Relaxed structures from a DFT study of AlH(CH3) adsorbed on Al-terminated θ-CuAl2(001) precovered with 2.2 acac per nm²

They can include metastable forms and reference structures, such as a clean host or a free molecule. Learned potentials proposed many of the starting structures, and made any amorphous part.

A slab (Al81C21Cu30H32O8), relaxed in rev-vdW-DF2 with the first 60 atoms held:
172
Lattice="13.5152 0 0 0 13.5152 0 0 0 25" pbc="T T F"
Al 2.275 0.068 6
Al 5.474 0.428 6
Al 13.447 2.275 6
Al 3.131 2.635 6
Al 7.681 2.771 6
Al 10.88 3.131 6
Al 5.338 4.978 6
Al 8.537 5.338 6
Al 13.087 5.474 6
Al 2.771 5.834 6
Al 10.744 7.681 6
Al 0.428 8.041 6
Al 4.978 8.177 6
Al 8.177 8.537 6
Al 2.635 10.384 6
Al 5.834 10.744 6
Al 10.384 10.88 6
Al 0.068 11.24 6
Al 8.041 13.087 6
Al 11.24 13.447 6
Cu 0 0 7.218
Cu 9.461 1.352 7.218
Cu 5.406 2.703 7.218
Cu 1.352 4.055 7.218
Cu 10.812 5.406 7.218
Cu 6.758 6.758 7.218
Cu 2.703 8.109 7.218
Cu 12.164 9.461 7.218
Cu 8.109 10.812 7.218
Cu 4.055 12.164 7.218
Al 3.987 0.924 8.435
Al 7.186 1.284 8.435
Al 11.736 1.419 8.435
Al 1.419 1.779 8.435
Al 9.393 3.627 8.435
Al 12.591 3.987 8.435
Al 3.627 4.122 8.435
Al 6.826 4.482 8.435
Al 1.284 6.33 8.435
Al 4.482 6.69 8.435
Al 9.033 6.826 8.435
Al 12.232 7.186 8.435
Al 6.69 9.033 8.435
Al 9.889 9.393 8.435
Al 0.924 9.529 8.435
Al 4.122 9.889 8.435
Al 12.096 11.736 8.435
Al 1.779 12.096 8.435
Al 6.33 12.232 8.435
Al 9.529 12.591 8.435
Cu 0 0 9.653
Cu 9.461 1.352 9.653
Cu 5.406 2.703 9.653
Cu 1.352 4.055 9.653
Cu 10.812 5.406 9.653
Cu 6.758 6.758 9.653
Cu 2.703 8.109 9.653
Cu 12.164 9.461 9.653
Cu 8.109 10.812 9.653
Cu 4.055 12.164 9.653
Al 3.066 2.541 10.678
Al 8.508 5.321 10.736
Al 5.825 10.66 10.679
Al 5.623 0.395 10.775
Al 7.692 2.798 10.756
Al 10.909 3.123 10.762
Al 13.071 5.488 10.823
Al 8.214 8.516 10.831
Al 10.387 10.933 10.824
Al 0.077 11.245 10.766
Al 2.228 0.021 10.862
Al 11.255 0.008 10.891
Al 13.454 2.258 10.851
Al 5.356 4.964 10.909
Al 2.763 5.837 10.904
Al 10.759 7.691 10.907
Al 0.404 8.062 10.855
Al 4.934 8.15 10.876
Al 2.62 10.403 10.865
Al 8.219 13.069 11
Cu 0.026 0.031 12.119
Cu 9.539 1.404 12.127
Cu 5.47 2.675 12.125
Cu 10.792 5.458 12.11
Cu 12.067 9.475 12.129
Cu 8.157 10.81 12.091
Cu 4.049 12.264 12.079
Cu 1.288 4.011 12.186
Cu 6.695 6.769 12.164
Cu 2.665 8.146 12.271
Al 3.803 1.07 12.861
Al 3.581 4.039 12.915
Al 6.325 12.154 12.943
Al 9.22 3.719 12.982
Al 12.365 3.797 12.991
Al 6.583 9.155 12.991
Al 0.807 9.819 13.027
Al 12.026 11.824 12.961
Al 7.315 1.412 13.138
Al 0.962 6.368 13.068
Al 8.935 6.729 13.062
Al 4.175 10.127 13.168
Al 4.492 6.781 13.294
Al 9.842 9.606 13.313
Al 6.738 4.532 13.432
Al 1.826 12.223 13.387
Al 0.988 1.892 13.497
Al 12.061 7.304 13.454
Al 11.746 1.213 13.656
Al 9.635 12.458 14.02
O 4.165 5.148 14.242
O 6.844 13.433 14.182
O 2.564 1.241 14.269
O 9.509 8.017 14.278
Al 2.735 8.544 14.793
H 3.54 10.088 14.805
O 9.939 10.631 14.884
O 10.562 0.563 15.014
O 13.352 1.531 14.952
C 5.402 4.803 15.033
O 4.33 7.584 14.981
H 4.54 13.06 14.976
C 2.378 13.416 15.008
C 10.759 7.681 15.066
C 7.986 13.048 15.119
H 4.916 2.676 15.2
H 10.173 5.594 15.321
H 10.762 3.115 15.64
H 7.072 11.116 15.553
C 9.628 1.289 15.709
C 3.705 13.122 15.689
C 8.366 0.806 15.787
C 5.1 3.549 15.845
C 5.725 5.927 15.95
C 10.438 6.472 15.933
C 11.156 8.838 15.911
C 10.805 10.142 15.853
C 5.215 7.172 15.979
C 1.341 0.035 16.052
C 0.222 0.781 16.053
C 7.4 12.028 16.083
H 11.963 11.911 16.197
H 3.649 12.15 16.205
C 10.058 2.591 16.309
H 0.662 8.849 16.312
H 3.942 0.387 16.436
H 7.623 1.35 16.386
C 1.639 8.355 16.419
H 5.999 9.118 16.41
H 9.185 3.235 16.48
H 5.962 3.312 16.489
H 4.217 3.702 16.492
H 11.321 6.2 16.532
H 9.601 6.69 16.623
H 1.461 7.29 16.641
H 6.536 12.447 16.63
H 6.474 5.69 16.711
H 11.86 8.574 16.705
C 11.345 11.194 16.766
H 8.159 11.718 16.816
C 5.574 8.251 16.944
H 1.55 13.001 16.976
H 11.848 0.605 17.082
H 10.529 11.769 17.237
C 12.877 0.939 17.266
H 10.575 2.444 17.268
H 2.156 8.804 17.284
H 4.682 8.608 17.487
H 12.84 1.999 17.566
H 11.967 10.753 17.556
H 6.307 7.893 17.677
H 13.289 0.358 18.101

A slab (Al81C21Cu30H32O8), relaxed in rev-vdW-DF2 with the first 60 atoms held:
172
Lattice="13.5152 0 0 0 13.5152 0 0 0 25" pbc="T T F"
Al 2.275 0.068 6
Al 5.474 0.428 6
Al 13.447 2.275 6
Al 3.131 2.635 6
Al 7.681 2.771 6
Al 10.88 3.131 6
Al 5.338 4.978 6
Al 8.537 5.338 6
Al 13.087 5.474 6
Al 2.771 5.834 6
Al 10.744 7.681 6
Al 0.428 8.041 6
Al 4.978 8.177 6
Al 8.177 8.537 6
Al 2.635 10.384 6
Al 5.834 10.744 6
Al 10.384 10.88 6
Al 0.068 11.24 6
Al 8.041 13.087 6
Al 11.24 13.447 6
Cu 0 0 7.218
Cu 9.461 1.352 7.218
Cu 5.406 2.703 7.218
Cu 1.352 4.055 7.218
Cu 10.812 5.406 7.218
Cu 6.758 6.758 7.218
Cu 2.703 8.109 7.218
Cu 12.164 9.461 7.218
Cu 8.109 10.812 7.218
Cu 4.055 12.164 7.218
Al 3.987 0.924 8.435
Al 7.186 1.284 8.435
Al 11.736 1.419 8.435
Al 1.419 1.779 8.435
Al 9.393 3.627 8.435
Al 12.591 3.987 8.435
Al 3.627 4.122 8.435
Al 6.826 4.482 8.435
Al 1.284 6.33 8.435
Al 4.482 6.69 8.435
Al 9.033 6.826 8.435
Al 12.232 7.186 8.435
Al 6.69 9.033 8.435
Al 9.889 9.393 8.435
Al 0.924 9.529 8.435
Al 4.122 9.889 8.435
Al 12.096 11.736 8.435
Al 1.779 12.096 8.435
Al 6.33 12.232 8.435
Al 9.529 12.591 8.435
Cu 0 0 9.653
Cu 9.461 1.352 9.653
Cu 5.406 2.703 9.653
Cu 1.352 4.055 9.653
Cu 10.812 5.406 9.653
Cu 6.758 6.758 9.653
Cu 2.703 8.109 9.653
Cu 12.164 9.461 9.653
Cu 8.109 10.812 9.653
Cu 4.055 12.164 9.653
Al 3.066 2.541 10.678
Al 8.508 5.322 10.735
Al 5.825 10.66 10.678
Al 5.625 0.395 10.776
Al 7.692 2.799 10.756
Al 10.91 3.124 10.761
Al 13.071 5.487 10.823
Al 8.214 8.516 10.831
Al 10.387 10.933 10.824
Al 0.077 11.245 10.766
Al 2.228 0.022 10.862
Al 11.256 0.009 10.89
Al 13.455 2.258 10.851
Al 5.357 4.965 10.909
Al 2.764 5.837 10.903
Al 10.759 7.691 10.907
Al 0.404 8.062 10.854
Al 4.934 8.151 10.876
Al 2.62 10.404 10.864
Al 8.221 13.069 11.001
Cu 0.026 0.03 12.12
Cu 9.541 1.406 12.128
Cu 5.472 2.676 12.125
Cu 10.793 5.458 12.111
Cu 12.067 9.475 12.129
Cu 8.159 10.81 12.091
Cu 4.05 12.266 12.079
Cu 1.289 4.01 12.185
Cu 6.695 6.77 12.164
Cu 2.664 8.147 12.271
Al 3.804 1.072 12.86
Al 3.582 4.04 12.915
Al 6.327 12.152 12.943
Al 9.219 3.72 12.983
Al 12.365 3.795 12.991
Al 6.583 9.156 12.989
Al 0.807 9.821 13.026
Al 12.023 11.824 12.96
Al 7.315 1.41 13.136
Al 0.963 6.367 13.065
Al 8.935 6.728 13.063
Al 4.174 10.129 13.168
Al 4.491 6.782 13.294
Al 9.842 9.605 13.315
Al 6.739 4.534 13.432
Al 1.828 12.224 13.386
Al 0.988 1.891 13.497
Al 12.062 7.302 13.454
Al 11.747 1.212 13.658
Al 9.636 12.455 14.025
O 4.166 5.149 14.242
O 6.846 13.432 14.181
O 2.564 1.242 14.268
O 9.51 8.015 14.279
Al 2.733 8.545 14.793
H 3.538 10.09 14.807
O 9.939 10.627 14.887
O 10.562 0.563 15.016
O 13.353 1.528 14.953
C 5.403 4.805 15.032
O 4.328 7.585 14.981
H 4.544 13.073 14.974
C 2.381 13.417 15.007
C 10.76 7.678 15.066
C 7.986 13.048 15.121
H 4.918 2.679 15.202
H 10.171 5.592 15.319
H 10.741 3.126 15.625
H 7.069 11.118 15.555
C 9.627 1.29 15.709
C 3.709 13.127 15.687
C 8.366 0.806 15.788
C 5.101 3.552 15.846
C 5.729 5.931 15.946
C 10.438 6.468 15.933
C 11.159 8.833 15.91
C 10.808 10.138 15.854
C 5.218 7.176 15.976
C 1.344 0.033 16.052
C 0.224 0.778 16.053
C 7.398 12.03 16.085
H 11.965 11.907 16.199
H 3.659 12.152 16.199
C 10.057 2.592 16.307
H 3.943 0.391 16.437
H 7.622 1.351 16.386
C 1.629 8.36 16.414
H 0.715 8.968 16.352
H 6.014 9.12 16.395
H 9.181 3.227 16.5
H 5.964 3.317 16.49
H 4.219 3.706 16.493
H 11.321 6.194 16.531
H 9.602 6.688 16.623
H 1.329 7.309 16.561
H 6.535 12.45 16.633
H 6.481 5.696 16.705
H 11.867 8.569 16.701
C 11.348 11.189 16.767
H 8.157 11.719 16.819
C 5.584 8.258 16.934
H 1.556 13 16.974
H 11.85 0.6 17.08
H 10.532 11.763 17.238
C 12.879 0.934 17.266
H 10.598 2.446 17.253
H 2.195 8.681 17.305
H 4.696 8.624 17.476
H 12.842 1.993 17.569
H 11.97 10.748 17.557
H 6.317 7.9 17.669
H 13.29 0.35 18.1

A slab (Al81C21Cu30H32O8), relaxed in rev-vdW-DF2 with the first 60 atoms held:
172
Lattice="13.5152 0 0 0 13.5152 0 0 0 25" pbc="T T F"
Al 2.275 0.068 6
Al 5.474 0.428 6
Al 13.447 2.275 6
Al 3.131 2.635 6
Al 7.681 2.771 6
Al 10.88 3.131 6
Al 5.338 4.978 6
Al 8.537 5.338 6
Al 13.087 5.474 6
Al 2.771 5.834 6
Al 10.744 7.681 6
Al 0.428 8.041 6
Al 4.978 8.177 6
Al 8.177 8.537 6
Al 2.635 10.384 6
Al 5.834 10.744 6
Al 10.384 10.88 6
Al 0.068 11.24 6
Al 8.041 13.087 6
Al 11.24 13.447 6
Cu 0 0 7.218
Cu 9.461 1.352 7.218
Cu 5.406 2.703 7.218
Cu 1.352 4.055 7.218
Cu 10.812 5.406 7.218
Cu 6.758 6.758 7.218
Cu 2.703 8.109 7.218
Cu 12.164 9.461 7.218
Cu 8.109 10.812 7.218
Cu 4.055 12.164 7.218
Al 3.987 0.924 8.435
Al 7.186 1.284 8.435
Al 11.736 1.419 8.435
Al 1.419 1.779 8.435
Al 9.393 3.627 8.435
Al 12.591 3.987 8.435
Al 3.627 4.122 8.435
Al 6.826 4.482 8.435
Al 1.284 6.33 8.435
Al 4.482 6.69 8.435
Al 9.033 6.826 8.435
Al 12.232 7.186 8.435
Al 6.69 9.033 8.435
Al 9.889 9.393 8.435
Al 0.924 9.529 8.435
Al 4.122 9.889 8.435
Al 12.096 11.736 8.435
Al 1.779 12.096 8.435
Al 6.33 12.232 8.435
Al 9.529 12.591 8.435
Cu 0 0 9.653
Cu 9.461 1.352 9.653
Cu 5.406 2.703 9.653
Cu 1.352 4.055 9.653
Cu 10.812 5.406 9.653
Cu 6.758 6.758 9.653
Cu 2.703 8.109 9.653
Cu 12.164 9.461 9.653
Cu 8.109 10.812 9.653
Cu 4.055 12.164 9.653
Al 3.059 2.526 10.685
Al 5.82 10.663 10.685
Al 5.57 0.41 10.765
Al 7.679 2.791 10.763
Al 10.927 3.12 10.792
Al 8.501 5.321 10.759
Al 13.075 5.48 10.806
Al 0.423 8.038 10.841
Al 8.217 8.541 10.818
Al 10.409 10.924 10.83
Al 0.044 11.262 10.804
Al 2.187 0.007 10.907
Al 13.467 2.239 10.903
Al 5.367 4.969 10.914
Al 2.771 5.831 10.893
Al 10.758 7.699 10.888
Al 4.942 8.15 10.883
Al 2.606 10.406 10.866
Al 8.1 13.092 10.858
Al 11.239 13.499 10.937
Cu 9.454 1.417 12.058
Cu 5.457 2.681 12.121
Cu 10.771 5.476 12.101
Cu 12.141 9.43 12.064
Cu 8.178 10.843 12.109
Cu 4.033 12.249 12.078
Cu 13.468 0.021 12.243
Cu 1.307 3.994 12.172
Cu 6.723 6.773 12.174
Cu 2.679 8.138 12.273
Al 3.832 1.05 12.856
Al 3.585 4.048 12.92
Al 6.316 12.221 12.915
Al 9.229 3.738 12.976
Al 12.43 3.923 13.031
Al 8.99 6.904 13.019
Al 6.602 9.17 12.991
Al 0.836 9.811 13.021
Al 0.993 6.34 13.062
Al 4.191 10.121 13.166
Al 12.002 11.688 13.157
Al 7.318 1.554 13.253
Al 4.516 6.787 13.295
Al 9.971 9.705 13.304
Al 9.426 12.779 13.324
Al 11.61 1.402 13.442
Al 6.744 4.527 13.443
Al 12.089 7.255 13.417
Al 1.818 12.236 13.448
Al 1.026 1.929 13.589
O 4.174 5.161 14.242
O 6.872 13.473 14.168
O 2.654 1.228 14.268
O 9.602 8.168 14.29
O 10.913 10.678 14.622
Al 2.757 8.536 14.799
H 3.548 10.087 14.799
C 8.173 13.138 14.931
O 10.765 0.874 14.981
C 5.407 4.808 15.038
O 4.366 7.598 14.975
C 10.842 7.675 15.045
H 4.58 12.957 14.98
C 2.439 13.435 15.043
O 0.167 1.916 15.173
H 4.889 2.688 15.207
H 9.977 5.681 15.246
H 7.515 11.103 15.37
C 8.501 0.901 15.618
C 9.749 1.454 15.633
H 10.685 3.38 15.726
C 3.766 13.093 15.705
C 11.443 10.073 15.752
C 5.09 3.558 15.851
C 10.39 6.486 15.877
C 11.387 8.737 15.931
C 7.839 12.017 15.898
C 5.737 5.93 15.956
C 5.24 7.18 15.98
C 1.427 0.117 16.105
C 0.444 1.042 16.172
H 12.863 11.62 16.195
H 7.731 1.35 16.263
H 0.64 8.622 16.289
H 3.666 12.149 16.263
H 4.058 0.373 16.415
C 10.046 2.736 16.354
H 11.249 6.062 16.421
C 1.683 8.305 16.429
H 6.033 9.123 16.417
H 5.951 3.307 16.491
H 4.212 3.722 16.501
H 8.738 11.761 16.481
H 9.122 3.273 16.609
H 9.62 6.785 16.613
H 7.041 12.318 16.603
H 6.476 5.684 16.724
H 1.68 7.243 16.727
C 12.059 11.049 16.697
C 5.596 8.258 16.947
H 11.829 8.364 16.859
H 11.315 11.79 17.035
H 1.551 12.977 16.971
H 12.052 0.878 17.136
H 10.611 2.544 17.279
H 2.112 8.892 17.259
C 13.082 1.18 17.378
H 4.701 8.622 17.479
H 12.486 10.544 17.573
H 13.055 2.231 17.707
H 6.318 7.896 17.69
H 13.447 0.559 18.206

A slab (Al80C20Cu30H28O8), relaxed in rev-vdW-DF2 with the first 60 atoms held:
166
Lattice="13.5152 0 0 0 13.5152 0 0 0 25" pbc="T T F"
Al 2.275 0.068 6
Al 5.474 0.428 6
Al 13.447 2.275 6
Al 3.131 2.635 6
Al 7.681 2.771 6
Al 10.88 3.131 6
Al 5.338 4.978 6
Al 8.537 5.338 6
Al 13.087 5.474 6
Al 2.771 5.834 6
Al 10.744 7.681 6
Al 0.428 8.041 6
Al 4.978 8.177 6
Al 8.177 8.537 6
Al 2.635 10.384 6
Al 5.834 10.744 6
Al 10.384 10.88 6
Al 0.068 11.24 6
Al 8.041 13.087 6
Al 11.24 13.447 6
Cu 0 0 7.218
Cu 9.461 1.352 7.218
Cu 5.406 2.703 7.218
Cu 1.352 4.055 7.218
Cu 10.812 5.406 7.218
Cu 6.758 6.758 7.218
Cu 2.703 8.109 7.218
Cu 12.164 9.461 7.218
Cu 8.109 10.812 7.218
Cu 4.055 12.164 7.218
Al 3.987 0.924 8.435
Al 7.186 1.284 8.435
Al 11.736 1.419 8.435
Al 1.419 1.779 8.435
Al 9.393 3.627 8.435
Al 12.591 3.987 8.435
Al 3.627 4.122 8.435
Al 6.826 4.482 8.435
Al 1.284 6.33 8.435
Al 4.482 6.69 8.435
Al 9.033 6.826 8.435
Al 12.232 7.186 8.435
Al 6.69 9.033 8.435
Al 9.889 9.393 8.435
Al 0.924 9.529 8.435
Al 4.122 9.889 8.435
Al 12.096 11.736 8.435
Al 1.779 12.096 8.435
Al 6.33 12.232 8.435
Al 9.529 12.591 8.435
Cu 0 0 9.653
Cu 9.461 1.352 9.653
Cu 5.406 2.703 9.653
Cu 1.352 4.055 9.653
Cu 10.812 5.406 9.653
Cu 6.758 6.758 9.653
Cu 2.703 8.109 9.653
Cu 12.164 9.461 9.653
Cu 8.109 10.812 9.653
Cu 4.055 12.164 9.653
Al 3.084 2.587 10.736
Al 8.524 5.311 10.723
Al 5.802 10.665 10.707
Al 5.622 0.397 10.786
Al 7.682 2.796 10.759
Al 10.92 3.111 10.763
Al 13.084 5.485 10.846
Al 0.411 8.062 10.847
Al 2.594 10.405 10.777
Al 10.371 10.903 10.849
Al 0.064 11.24 10.811
Al 2.226 0.04 10.863
Al 13.474 2.255 10.866
Al 5.352 4.979 10.889
Al 2.769 5.841 10.86
Al 10.771 7.69 10.915
Al 4.956 8.136 10.885
Al 8.208 8.509 10.862
Al 11.241 13.498 10.881
Al 8.208 13.036 11.031
Cu 0.017 0.012 12.128
Cu 9.519 1.39 12.125
Cu 5.422 2.707 12.144
Cu 10.805 5.443 12.11
Cu 6.744 6.748 12.086
Cu 12.112 9.473 12.149
Cu 8.097 10.744 12.143
Cu 4.041 12.279 12.066
Cu 1.329 4.026 12.218
Cu 2.689 8.103 12.174
Al 3.796 1.075 12.882
Al 9.225 3.699 12.977
Al 12.383 3.785 12.987
Al 3.637 4.267 12.97
Al 11.997 11.817 12.97
Al 6.268 12.086 13.001
Al 7.269 1.372 13.117
Al 1.044 6.426 13.073
Al 8.936 6.681 13.08
Al 6.495 9.077 13.15
Al 0.933 9.714 13.076
Al 4.001 10.066 13.07
Al 9.859 9.573 13.319
Al 6.75 4.525 13.374
Al 4.559 7.051 13.398
Al 12.1 7.282 13.444
Al 1.84 12.189 13.393
Al 0.971 1.888 13.507
Al 11.731 1.199 13.653
Al 9.61 12.423 14.039
O 6.819 13.403 14.19
O 2.547 1.24 14.278
O 4.274 5.456 14.306
O 9.54 7.974 14.279
O 5.604 7.95 14.683
O 9.909 10.583 14.906
O 10.54 0.553 15.009
O 13.332 1.515 14.956
C 5.523 4.919 15.008
H 4.534 13.093 14.986
C 2.366 13.41 15.004
C 10.799 7.649 15.058
C 7.963 13.038 15.132
H 4.622 2.939 15.234
H 10.234 5.559 15.309
H 10.72 3.121 15.599
H 7.014 11.131 15.606
C 9.607 1.285 15.698
C 6.239 7.288 15.718
C 3.692 13.117 15.69
C 8.345 0.805 15.78
C 5.065 3.738 15.85
C 6.17 5.948 15.862
C 10.503 6.432 15.925
C 11.188 8.811 15.899
C 10.806 10.107 15.856
C 1.324 0.015 16.046
C 0.202 0.757 16.051
H 7.77 8.746 16.09
C 7.373 12.041 16.118
H 11.921 11.904 16.198
H 3.647 12.129 16.176
C 10.04 2.589 16.288
H 7.603 1.355 16.374
H 5.929 3.299 16.375
H 3.91 0.362 16.464
H 9.166 3.226 16.484
H 11.403 6.162 16.501
H 4.321 4.052 16.604
H 9.681 6.633 16.636
C 6.974 8.209 16.636
H 6.698 5.536 16.727
H 11.918 8.561 16.674
H 6.527 12.484 16.675
C 11.331 11.165 16.769
H 8.137 11.724 16.843
H 1.534 12.976 16.965
H 11.824 0.58 17.072
H 6.291 8.966 17.054
H 10.588 2.448 17.23
C 12.855 0.904 17.264
H 10.507 11.714 17.256
H 7.441 7.658 17.463
H 11.976 10.736 17.547
H 12.824 1.961 17.578
H 13.261 0.31 18.093
